Relaxed structures from a DFT study of V on Rh's site at the 1/2⟨110⟩ 60° dislocation in Rh (Fm-3m)

They can include metastable forms and reference structures, such as a clean host or a free molecule. Learned potentials proposed many of the starting structures, and made any amorphous part.

The defect in the dipole's cell (Rh629V), relaxed in PBEsol with the first 420 atoms held:
630
Lattice="40.6923 0 -0.6684 1.2043 26.2167 0.6924 0 0 8.0214" pbc="T T T"
Rh 19.523 1.009 -0.283
Rh 39.639 9.877 -0.299
Rh 29.058 0.848 -0.168
Rh 24.29 0.858 -0.246
Rh 25.884 3.016 -0.175
Rh 21.156 3.115 -0.21
Rh 22.783 5.244 -0.15
Rh 38.204 7.618 -0.202
Rh 35.098 9.699 -0.171
Rh 36.579 11.949 -0.233
Rh 33.828 0.95 -0.06
Rh 30.61 3.037 -0.112
Rh 35.337 3.162 -0.056
Rh 27.461 5.187 -0.125
Rh 32.133 5.243 -0.098
Rh 36.815 5.379 -0.078
Rh 33.62 7.463 -0.122
Rh 38.6 1.124 0.007
Rh 40.088 3.338 0.003
Rh 2.021 7.829 0.24
Rh 33.509 24.956 0.602
Rh 0.868 5.543 0.703
Rh 35.343 20.712 0.672
Rh 36.815 22.917 0.705
Rh 38.303 25.131 0.701
Rh 2.701 1.299 0.774
Rh 40.088 20.876 0.786
Rh 41.566 23.092 0.764
Rh 7.524 1.367 0.937
Rh 4.237 3.482 0.891
Rh 40.325 14.306 0.942
Rh 38.699 18.637 0.91
Rh 17.13 1.117 1.041
Rh 12.33 1.321 1.006
Rh 9.119 3.534 1.036
Rh 40.47 7.722 1.049
Rh 38.845 12.043 1.031
Rh 37.264 16.377 1.008
Rh 26.672 0.838 1.121
Rh 21.91 0.917 1.071
Rh 23.523 3.05 1.142
Rh 18.78 3.206 1.115
Rh 13.991 3.427 1.091
Rh 5.761 5.64 1.101
Rh 37.373 9.78 1.11
Rh 35.793 14.118 1.095
Rh 31.446 0.884 1.229
Rh 28.246 3.013 1.191
Rh 25.124 5.201 1.198
Rh 29.797 5.202 1.227
Rh 20.435 5.313 1.179
Rh 34.471 5.305 1.249
Rh 15.682 5.508 1.171
Rh 10.679 5.668 1.161
Rh 31.317 7.41 1.23
Rh 35.918 7.533 1.186
Rh 13.092 7.872 1.235
Rh 32.817 9.634 1.207
Rh 34.31 11.87 1.167
Rh 36.211 1.033 1.312
Rh 32.972 3.09 1.255
Rh 37.709 3.246 1.306
Rh 39.172 5.462 1.281
Rh 8.712 7.89 1.279
Rh 14.644 9.988 1.295
Rh 10.167 10.113 1.344
Rh 4.257 7.856 1.431
Rh 5.706 10.07 1.444
Rh 7.198 12.293 1.428
Rh 11.697 12.292 1.371
Rh 13.247 14.443 1.402
Rh 8.709 14.504 1.432
Rh 2.382 25.305 1.436
Rh 2.685 12.212 1.54
Rh 4.172 14.444 1.496
Rh 1.112 16.556 1.548
Rh 5.676 16.668 1.478
Rh 10.244 16.691 1.451
Rh 2.59 18.792 1.498
Rh 7.199 18.879 1.478
Rh 11.812 18.861 1.483
Rh 4.077 21.012 1.474
Rh 13.427 21.012 1.526
Rh 8.749 21.069 1.501
Rh 5.6 23.218 1.488
Rh 7.151 25.407 1.544
Rh 1.209 9.975 1.613
Rh 15.054 23.141 1.586
Rh 10.326 23.24 1.551
Rh 11.919 25.398 1.622
Rh 16.687 25.248 1.658
Rh 31.1 24.913 1.846
Rh 34.413 22.821 1.972
Rh 35.906 25.035 1.999
Rh 0.304 1.219 2.051
Rh 1.797 3.434 2.077
Rh 37.731 20.793 2.1
Rh 39.194 23.009 2.075
Rh 40.692 25.222 2.07
Rh 5.11 1.342 2.204
Rh 40.986 18.722 2.196
Rh 9.931 1.367 2.315
Rh 6.673 3.512 2.323
Rh 3.327 5.594 2.303
Rh 41.111 12.137 2.288
Rh 39.531 16.474 2.272
Rh 36.434 18.532 2.334
Rh 24.29 0.858 2.428
Rh 19.523 1.009 2.391
Rh 14.732 1.227 2.363
Rh 16.392 3.313 2.441
Rh 11.568 3.517 2.406
Rh 39.639 9.877 2.374
Rh 36.579 11.949 2.441
Rh 38.059 14.212 2.351
Rh 35.003 16.28 2.438
Rh 29.058 0.848 2.506
Rh 25.884 3.016 2.499
Rh 21.156 3.115 2.464
Rh 22.783 5.244 2.524
Rh 27.461 5.187 2.549
Rh 18.073 5.403 2.511
Rh 13.223 5.612 2.504
Rh 8.193 5.663 2.482
Rh 38.204 7.618 2.472
Rh 35.098 9.699 2.502
Rh 33.828 0.95 2.613
Rh 30.61 3.037 2.562
Rh 35.337 3.162 2.617
Rh 32.133 5.243 2.576
Rh 36.815 5.379 2.596
Rh 33.62 7.463 2.552
Rh 15.296 7.746 2.563
Rh 10.905 7.923 2.589
Rh 38.6 1.124 2.681
Rh 40.088 3.338 2.677
Rh 6.492 7.859 2.666
Rh 7.936 10.096 2.723
Rh 12.404 10.082 2.652
Rh 9.446 12.31 2.731
Rh 4.946 12.263 2.812
Rh 6.442 14.485 2.795
Rh 10.978 14.492 2.751
Rh 3.393 16.621 2.843
Rh 7.96 16.694 2.798
Rh 12.528 16.655 2.783
Rh 4.893 18.845 2.82
Rh 9.506 18.885 2.816
Rh 1.739 20.95 2.801
Rh 6.413 21.054 2.822
Rh 3.238 23.165 2.794
Rh 4.764 25.371 2.82
Rh 2.021 7.829 2.913
Rh 3.464 10.04 2.855
Rh 1.901 14.385 2.884
Rh 11.086 21.055 2.852
Rh 7.963 23.243 2.859
Rh 12.687 23.206 2.908
Rh 9.538 25.418 2.928
Rh 14.3 25.339 2.979
Rh 35.343 20.712 3.346
Rh 33.509 24.956 3.276
Rh 2.701 1.299 3.447
Rh 0.868 5.543 3.376
Rh 36.815 22.917 3.379
Rh 41.566 23.092 3.438
Rh 38.303 25.131 3.375
Rh 40.088 20.876 3.459
Rh 7.524 1.367 3.611
Rh 4.237 3.482 3.565
Rh 40.325 14.306 3.616
Rh 38.699 18.637 3.584
Rh 21.91 0.917 3.744
Rh 17.13 1.117 3.714
Rh 12.33 1.321 3.679
Rh 9.119 3.534 3.71
Rh 40.47 7.722 3.722
Rh 38.845 12.043 3.705
Rh 37.264 16.377 3.682
Rh 26.672 0.838 3.795
Rh 23.523 3.05 3.816
Rh 18.78 3.206 3.788
Rh 13.991 3.427 3.765
Rh 15.682 5.508 3.845
Rh 5.761 5.64 3.775
Rh 10.679 5.668 3.835
Rh 37.373 9.78 3.784
Rh 34.31 11.87 3.84
Rh 35.793 14.118 3.769
Rh 31.446 0.884 3.903
Rh 28.247 3.013 3.864
Rh 32.972 3.09 3.929
Rh 25.124 5.201 3.871
Rh 29.797 5.202 3.901
Rh 20.435 5.313 3.852
Rh 34.471 5.305 3.923
Rh 31.317 7.41 3.904
Rh 35.918 7.533 3.86
Rh 13.092 7.872 3.909
Rh 32.817 9.634 3.881
Rh 36.211 1.033 3.985
Rh 37.709 3.246 3.98
Rh 39.172 5.462 3.955
Rh 8.712 7.89 3.953
Rh 14.644 9.988 3.969
Rh 10.167 10.113 4.018
Rh 11.697 12.292 4.044
Rh 4.257 7.856 4.105
Rh 5.706 10.07 4.117
Rh 7.198 12.293 4.102
Rh 13.247 14.443 4.076
Rh 8.709 14.504 4.106
Rh 10.244 16.691 4.125
Rh 4.077 21.012 4.148
Rh 2.382 25.305 4.11
Rh 2.685 12.212 4.213
Rh 4.172 14.444 4.17
Rh 1.112 16.556 4.222
Rh 5.676 16.668 4.152
Rh 2.59 18.792 4.172
Rh 7.199 18.879 4.152
Rh 11.812 18.861 4.156
Rh 13.427 21.012 4.2
Rh 8.749 21.069 4.175
Rh 5.6 23.218 4.161
Rh 10.326 23.24 4.225
Rh 7.151 25.407 4.217
Rh 1.209 9.975 4.286
Rh 15.054 23.141 4.26
Rh 16.687 25.248 4.332
Rh 11.919 25.398 4.295
Rh 31.1 24.913 4.519
Rh 34.413 22.821 4.646
Rh 0.304 1.219 4.725
Rh 39.194 23.009 4.749
Rh 35.906 25.035 4.672
Rh 40.692 25.222 4.744
Rh 1.797 3.434 4.751
Rh 37.731 20.793 4.774
Rh 5.11 1.342 4.877
Rh 39.531 16.474 4.946
Rh 40.986 18.722 4.87
Rh 14.732 1.227 5.036
Rh 9.931 1.367 4.989
Rh 6.672 3.512 4.996
Rh 3.327 5.594 4.977
Rh 39.639 9.877 5.048
Rh 41.111 12.137 4.962
Rh 38.059 14.212 5.025
Rh 36.434 18.532 5.008
Rh 24.29 0.858 5.102
Rh 19.523 1.009 5.065
Rh 21.156 3.115 5.138
Rh 16.392 3.313 5.115
Rh 11.568 3.517 5.079
Rh 38.204 7.618 5.146
Rh 36.579 11.949 5.114
Rh 35.003 16.28 5.112
Rh 29.058 0.848 5.18
Rh 25.884 3.016 5.173
Rh 30.61 3.037 5.236
Rh 22.783 5.244 5.198
Rh 27.461 5.187 5.223
Rh 32.133 5.243 5.25
Rh 18.073 5.403 5.184
Rh 13.223 5.612 5.177
Rh 8.193 5.663 5.156
Rh 33.62 7.463 5.226
Rh 15.296 7.746 5.237
Rh 35.098 9.699 5.176
Rh 33.828 0.95 5.287
Rh 35.337 3.162 5.291
Rh 40.088 3.338 5.35
Rh 36.815 5.379 5.27
Rh 6.492 7.859 5.34
Rh 10.905 7.923 5.263
Rh 12.404 10.082 5.325
Rh 38.6 1.124 5.354
Rh 7.936 10.096 5.397
Rh 9.446 12.31 5.404
Rh 10.978 14.492 5.425
Rh 3.464 10.04 5.529
Rh 4.946 12.263 5.486
Rh 6.442 14.485 5.469
Rh 3.393 16.621 5.517
Rh 7.96 16.694 5.472
Rh 12.528 16.655 5.456
Rh 4.893 18.845 5.494
Rh 9.506 18.885 5.49
Rh 1.739 20.95 5.475
Rh 6.413 21.054 5.496
Rh 11.086 21.055 5.526
Rh 3.238 23.165 5.468
Rh 7.963 23.243 5.533
Rh 4.764 25.371 5.494
Rh 2.021 7.829 5.587
Rh 1.901 14.385 5.557
Rh 12.687 23.206 5.582
Rh 9.538 25.418 5.602
Rh 14.3 25.339 5.653
Rh 33.509 24.956 5.95
Rh 0.868 5.543 6.05
Rh 35.343 20.712 6.02
Rh 38.303 25.131 6.049
Rh 2.701 1.299 6.121
Rh 40.088 20.876 6.133
Rh 36.815 22.917 6.052
Rh 41.566 23.092 6.112
Rh 4.237 3.482 6.239
Rh 7.524 1.367 6.284
Rh 40.325 14.306 6.29
Rh 38.699 18.637 6.258
Rh 21.91 0.917 6.418
Rh 17.13 1.117 6.388
Rh 12.33 1.321 6.353
Rh 13.991 3.427 6.438
Rh 9.119 3.534 6.383
Rh 5.761 5.64 6.449
Rh 40.47 7.722 6.396
Rh 38.845 12.043 6.378
Rh 35.793 14.118 6.442
Rh 37.264 16.377 6.356
Rh 26.672 0.838 6.469
Rh 23.523 3.05 6.489
Rh 28.247 3.013 6.538
Rh 18.78 3.206 6.462
Rh 25.124 5.201 6.545
Rh 20.435 5.313 6.526
Rh 15.682 5.508 6.518
Rh 10.679 5.668 6.509
Rh 35.918 7.533 6.533
Rh 37.373 9.78 6.457
Rh 34.31 11.87 6.514
Rh 31.446 0.884 6.576
Rh 32.972 3.09 6.603
Rh 29.797 5.202 6.575
Rh 34.471 5.305 6.596
Rh 39.172 5.462 6.629
Rh 31.317 7.41 6.577
Rh 8.712 7.89 6.627
Rh 13.092 7.872 6.583
Rh 32.817 9.634 6.554
Rh 14.644 9.988 6.643
Rh 36.211 1.033 6.659
Rh 37.709 3.246 6.654
Rh 10.167 10.113 6.691
Rh 11.697 12.292 6.718
Rh 4.257 7.856 6.778
Rh 5.706 10.071 6.791
Rh 7.198 12.293 6.775
Rh 4.172 14.444 6.843
Rh 13.247 14.443 6.75
Rh 8.709 14.504 6.78
Rh 5.676 16.668 6.826
Rh 10.244 16.691 6.799
Rh 2.59 18.792 6.846
Rh 7.199 18.879 6.826
Rh 11.812 18.861 6.83
Rh 4.077 21.012 6.821
Rh 8.749 21.069 6.848
Rh 5.6 23.218 6.835
Rh 2.382 25.305 6.784
Rh 2.685 12.212 6.887
Rh 1.112 16.556 6.895
Rh 13.427 21.012 6.874
Rh 15.054 23.141 6.934
Rh 10.326 23.24 6.898
Rh 7.151 25.407 6.891
Rh 1.209 9.975 6.96
Rh 16.687 25.248 7.006
Rh 11.919 25.398 6.969
Rh 31.1 24.913 7.193
Rh 34.413 22.821 7.319
Rh 35.906 25.035 7.346
Rh 0.304 1.219 7.398
Rh 1.797 3.434 7.424
Rh 37.731 20.793 7.447
Rh 39.194 23.009 7.422
Rh 40.692 25.222 7.417
Rh 40.986 18.722 7.544
Rh 5.11 1.342 7.551
Rh 41.111 12.137 7.635
Rh 39.531 16.474 7.62
Rh 14.732 1.227 7.71
Rh 9.931 1.367 7.662
Rh 6.672 3.512 7.67
Rh 3.327 5.594 7.651
Rh 38.059 14.212 7.698
Rh 36.434 18.532 7.681
Rh 16.392 3.313 7.788
Rh 11.568 3.517 7.753
Rh 8.193 5.663 7.829
Rh 35.003 16.28 7.785
Rh 18.073 5.403 7.858
Rh 13.223 5.612 7.851
Rh 15.296 7.746 7.911
Rh 10.905 7.924 7.936
Rh 6.492 7.859 8.014
Rh 12.404 10.082 7.999
Rh 7.936 10.096 8.07
Rh 9.446 12.31 8.078
Rh 6.442 14.485 8.143
Rh 10.978 14.492 8.1
Rh 7.96 16.694 8.146
Rh 12.528 16.655 8.131
Rh 1.739 20.95 8.149
Rh 3.238 23.165 8.142
Rh 3.464 10.04 8.202
Rh 4.946 12.263 8.16
Rh 1.901 14.385 8.232
Rh 3.393 16.621 8.191
Rh 4.893 18.845 8.168
Rh 9.506 18.885 8.164
Rh 6.413 21.054 8.171
Rh 11.086 21.055 8.2
Rh 7.963 23.243 8.207
Rh 4.764 25.371 8.168
Rh 12.687 23.206 8.256
Rh 14.3 25.339 8.327
Rh 9.538 25.418 8.276
Rh 33.525 14.043 -0.163
Rh 24.398 7.396 -0.107
Rh 29.011 7.378 -0.102
Rh 19.807 7.524 -0.113
Rh 25.966 9.565 -0.077
Rh 30.534 9.587 -0.102
Rh 21.408 9.666 -0.066
Rh 27.498 11.755 -0.055
Rh 32.039 11.811 -0.12
Rh 22.966 11.823 -0.028
Rh 24.506 13.997 -0.01
Rh 29.009 13.967 -0.048
Rh 26.023 16.139 0.017
Rh 23.116 18.361 0.124
Rh 27.5 18.362 0.098
Rh 25.531 20.581 0.211
Rh 30.448 20.615 0.273
Rh 27.092 22.72 0.338
Rh 22.221 22.826 0.284
Rh 23.881 24.935 0.369
Rh 28.687 24.889 0.438
Rh 31.972 22.773 0.483
Rh 34.19 18.426 1.137
Rh 22.097 7.447 1.226
Rh 26.704 7.374 1.235
Rh 17.535 7.624 1.224
Rh 31.265 13.991 1.238
Rh 32.744 16.216 1.198
Rh 23.682 9.601 1.266
Rh 28.251 9.563 1.251
Rh 19.14 9.758 1.275
Rh 25.235 11.756 1.302
Rh 29.769 11.771 1.254
Rh 20.703 11.898 1.318
Rh 16.197 12.116 1.341
Rh 26.757 13.95 1.325
Rh 28.28 16.161 1.334
Rh 22.264 14.037 1.361
Rh 17.765 14.252 1.383
Rh 23.81 16.17 1.359
Rh 19.317 16.389 1.436
Rh 14.808 16.589 1.444
Rh 29.72 18.399 1.385
Rh 25.298 18.329 1.459
Rh 20.916 18.504 1.488
Rh 16.405 18.732 1.489
Rh 18.14 20.852 1.538
Rh 28.013 20.589 1.568
Rh 22.999 20.653 1.555
Rh 24.648 22.744 1.644
Rh 19.82 22.94 1.609
Rh 32.882 20.661 1.743
Rh 29.535 22.742 1.725
Rh 26.281 24.889 1.734
Rh 21.48 25.026 1.688
Rh 33.526 14.042 2.511
Rh 24.397 7.395 2.567
Rh 29.012 7.377 2.572
Rh 19.806 7.525 2.561
Rh 25.966 9.566 2.597
Rh 30.534 9.587 2.572
Rh 21.407 9.667 2.608
Rh 16.886 9.868 2.619
Rh 22.967 11.818 2.648
Rh 27.503 11.753 2.618
Rh 32.038 11.811 2.554
Rh 29.011 13.96 2.623
Rh 30.503 16.184 2.607
Rh 31.954 18.401 2.62
Rh 18.447 12.002 2.667
Rh 13.949 12.223 2.691
Rh 24.511 13.971 2.684
Rh 20.015 14.143 2.71
Rh 15.51 14.359 2.73
Rh 26.034 16.143 2.711
Rh 21.575 16.267 2.751
Rh 17.074 16.498 2.775
Rh 23.116 18.376 2.809
Rh 27.495 18.358 2.77
Rh 18.676 18.633 2.826
Rh 14.114 18.809 2.824
Rh 25.527 20.588 2.887
Rh 30.448 20.616 2.947
Rh 20.535 20.745 2.879
Rh 15.776 20.943 2.871
Rh 17.431 23.05 2.935
Rh 27.09 22.721 3.012
Rh 22.227 22.825 2.959
Rh 23.881 24.935 3.044
Rh 19.08 25.139 3.009
Rh 28.686 24.889 3.112
Rh 31.972 22.773 3.157
Rh 34.19 18.426 3.812
Rh 22.097 7.447 3.9
Rh 26.703 7.374 3.906
Rh 17.535 7.624 3.897
Rh 23.682 9.601 3.941
Rh 28.251 9.563 3.926
Rh 19.14 9.758 3.948
Rh 29.769 11.771 3.93
Rh 31.264 13.991 3.913
Rh 32.743 16.215 3.868
Rh 25.236 11.755 3.966
Rh 20.702 11.899 3.996
Rh 16.197 12.116 4.014
Rh 22.264 14.039 4.035
Rh 26.758 13.951 3.994
Rh 28.281 16.161 3.994
Rh 17.765 14.251 4.058
Rh 23.803 16.179 4.113
Rh 19.318 16.387 4.098
Rh 14.808 16.588 4.114
Rh 25.298 18.333 4.135
Rh 29.718 18.4 4.058
Rh 20.919 18.502 4.156
Rh 16.405 18.732 4.163
Rh 22.992 20.649 4.215
Rh 28.012 20.591 4.24
Rh 18.14 20.852 4.213
Rh 24.646 22.743 4.319
Rh 19.82 22.94 4.282
Rh 32.882 20.661 4.417
Rh 29.536 22.742 4.4
Rh 26.28 24.889 4.409
Rh 21.48 25.026 4.36
Rh 24.398 7.396 5.241
Rh 29.011 7.378 5.245
Rh 19.806 7.524 5.234
Rh 30.534 9.587 5.245
Rh 32.039 11.811 5.228
Rh 33.525 14.043 5.185
Rh 25.966 9.565 5.273
Rh 21.407 9.667 5.281
Rh 16.886 9.868 5.293
Rh 22.967 11.822 5.323
Rh 27.498 11.755 5.292
Rh 18.445 12.002 5.34
Rh 29.009 13.966 5.297
Rh 30.505 16.186 5.282
Rh 31.953 18.4 5.294
Rh 13.949 12.222 5.365
Rh 24.507 13.99 5.37
Rh 20.015 14.139 5.386
Rh 15.51 14.359 5.404
Rh 26.016 16.146 5.406
Rh 21.588 16.264 5.447
Rh 27.499 18.364 5.442
Rh 17.071 16.498 5.45
Rh 23.117 18.355 5.507
Rh 18.678 18.628 5.498
Rh 14.115 18.808 5.497
Rh 15.776 20.943 5.545
Rh 25.524 20.583 5.561
Rh 30.447 20.615 5.621
Rh 20.535 20.743 5.552
Rh 22.222 22.825 5.635
Rh 17.431 23.05 5.609
Rh 27.09 22.72 5.687
Rh 23.881 24.934 5.718
Rh 19.082 25.138 5.683
Rh 31.972 22.773 5.83
Rh 28.686 24.889 5.786
Rh 32.746 16.215 6.544
Rh 34.189 18.426 6.485
Rh 22.097 7.448 6.574
Rh 26.704 7.371 6.581
Rh 17.537 7.627 6.571
Rh 23.683 9.608 6.615
Rh 28.251 9.563 6.599
Rh 19.141 9.759 6.622
Rh 25.232 11.77 6.646
Rh 29.768 11.773 6.603
Rh 31.264 13.992 6.586
Rh 20.696 11.885 6.667
Rh 16.197 12.117 6.689
Rh 26.763 13.947 6.668
Rh 22.272 14.058 6.709
Rh 17.767 14.254 6.731
V 23.815 16.196 6.749
Rh 28.272 16.162 6.675
Rh 29.717 18.396 6.732
Rh 19.327 16.385 6.778
Rh 14.805 16.589 6.79
Rh 25.308 18.308 6.806
Rh 20.914 18.508 6.834
Rh 16.406 18.731 6.837
Rh 23.001 20.635 6.894
Rh 28.014 20.591 6.914
Rh 18.14 20.851 6.886
Rh 24.644 22.735 6.992
Rh 19.821 22.94 6.956
Rh 21.48 25.028 7.035
Rh 32.882 20.661 7.091
Rh 29.537 22.743 7.073
Rh 26.28 24.888 7.082
Rh 16.886 9.868 7.967
Rh 18.445 12.002 8.015
Rh 13.949 12.222 8.038
Rh 30.505 16.186 7.953
Rh 31.954 18.401 7.967
Rh 20.014 14.139 8.056
Rh 15.511 14.359 8.077
Rh 21.593 16.26 8.078
Rh 17.071 16.498 8.121
Rh 18.677 18.628 8.174
Rh 14.115 18.808 8.171
Rh 20.535 20.743 8.226
Rh 15.776 20.943 8.219
Rh 17.431 23.05 8.283
Rh 19.082 25.138 8.357
